Relaxed crystal structures

TcGe63 (P-43m), relaxed in r2SCAN:
{"group": "P-43m", "cell": {"a": 11.349}, "sites": [["Tc", "1a", 0, 0, 0], ["Ge", "1b", 0.5, 0.5, 0.5], ["Ge", "3c", 0, 0.5, 0.5], ["Ge", "3d", 0.5, 0, 0], ["Ge", "4e", 0.1231, 0.1231, 0.1231], ["Ge", "4e", 0.625, 0.625, 0.625], ["Ge", "12i", 0.125, 0.125, 0.625], ["Ge", "12i", 0.25, 0.25, 0.5002], ["Ge", "12i", 0.25, 0.25, 0.9998], ["Ge", "12i", 0.3751, 0.3751, 0.1253]]}

WGe63 (P-43m), relaxed in r2SCAN:
{"group": "P-43m", "cell": {"a": 11.361}, "sites": [["W", "1a", 0, 0, 0], ["Ge", "1b", 0.5, 0.5, 0.5], ["Ge", "3c", 0, 0.5, 0.5], ["Ge", "3d", 0.5, 0, 0], ["Ge", "4e", 0.1263, 0.1263, 0.1263], ["Ge", "4e", 0.625, 0.625, 0.625], ["Ge", "12i", 0.125, 0.125, 0.625], ["Ge", "12i", 0.25, 0.25, 0.5002], ["Ge", "12i", 0.2509, 0.2509, 0], ["Ge", "12i", 0.3756, 0.3756, 0.1253]]}

MoGe63 (P-43m), relaxed in r2SCAN:
{"group": "P-43m", "cell": {"a": 11.361}, "sites": [["Mo", "1a", 0, 0, 0], ["Ge", "1b", 0.5, 0.5, 0.5], ["Ge", "3c", 0, 0.5, 0.5], ["Ge", "3d", 0.5, 0, 0], ["Ge", "4e", 0.1268, 0.1268, 0.1268], ["Ge", "4e", 0.625, 0.625, 0.625], ["Ge", "12i", 0.1249, 0.1249, 0.625], ["Ge", "12i", 0.2499, 0.2499, 0.5002], ["Ge", "12i", 0.2509, 0.2509, 0.0001], ["Ge", "12i", 0.3756, 0.3756, 0.1253]]}

RhGe63 (P-43m), relaxed in r2SCAN:
{"group": "P-43m", "cell": {"a": 11.342}, "sites": [["Rh", "1a", 0, 0, 0], ["Ge", "1b", 0.5, 0.5, 0.5], ["Ge", "3c", 0, 0.5, 0.5], ["Ge", "3d", 0.5, 0, 0], ["Ge", "4e", 0.1208, 0.1208, 0.1208], ["Ge", "4e", 0.625, 0.625, 0.625], ["Ge", "12i", 0.125, 0.125, 0.6253], ["Ge", "12i", 0.249, 0.249, 0.9999], ["Ge", "12i", 0.2499, 0.2499, 0.5], ["Ge", "12i", 0.3747, 0.3747, 0.1253]]}

AuGe63 (P-43m), relaxed in r2SCAN:
{"group": "P-43m", "cell": {"a": 11.363}, "sites": [["Au", "1a", 0, 0, 0], ["Ge", "1b", 0.5, 0.5, 0.5], ["Ge", "3c", 0, 0.5, 0.5], ["Ge", "3d", 0.5, 0, 0], ["Ge", "4e", 0.1253, 0.1253, 0.1253], ["Ge", "4e", 0.6251, 0.6251, 0.6251], ["Ge", "12i", 0.1248, 0.1248, 0.6256], ["Ge", "12i", 0.25, 0.25, 0.0008], ["Ge", "12i", 0.2498, 0.2498, 0.5001], ["Ge", "12i", 0.3755, 0.3755, 0.1253]]}

AgGe63 (P-43m), relaxed in r2SCAN:
{"group": "P-43m", "cell": {"a": 11.366}, "sites": [["Ag", "1a", 0, 0, 0], ["Ge", "1b", 0.5, 0.5, 0.5], ["Ge", "3c", 0, 0.5, 0.5], ["Ge", "3d", 0.5, 0, 0], ["Ge", "4e", 0.1265, 0.1265, 0.1265], ["Ge", "4e", 0.6251, 0.6251, 0.6251], ["Ge", "12i", 0.1247, 0.1247, 0.6256], ["Ge", "12i", 0.2501, 0.2501, 0.001], ["Ge", "12i", 0.2498, 0.2498, 0.5001], ["Ge", "12i", 0.3757, 0.3757, 0.1254]]}

RuGe63 (P-43m), relaxed in r2SCAN:
{"group": "P-43m", "cell": {"a": 11.338}, "sites": [["Ru", "1a", 0, 0, 0], ["Ge", "1b", 0.5, 0.5, 0.5], ["Ge", "3c", 0, 0.5, 0.5], ["Ge", "3d", 0.5, 0, 0], ["Ge", "4e", 0.1209, 0.1209, 0.1209], ["Ge", "4e", 0.6249, 0.6249, 0.6249], ["Ge", "12i", 0.125, 0.125, 0.625], ["Ge", "12i", 0.2492, 0.2492, 0.9997], ["Ge", "12i", 0.2499, 0.2499, 0.5001], ["Ge", "12i", 0.3747, 0.3747, 0.1253]]}

Ge (Fd-3m), relaxed in r2SCANh:
{"group": "Fd-3m", "origin": 2, "cell": {"a": 5.657}, "sites": [["Ge", "8a", 0.125, 0.125, 0.125]]}
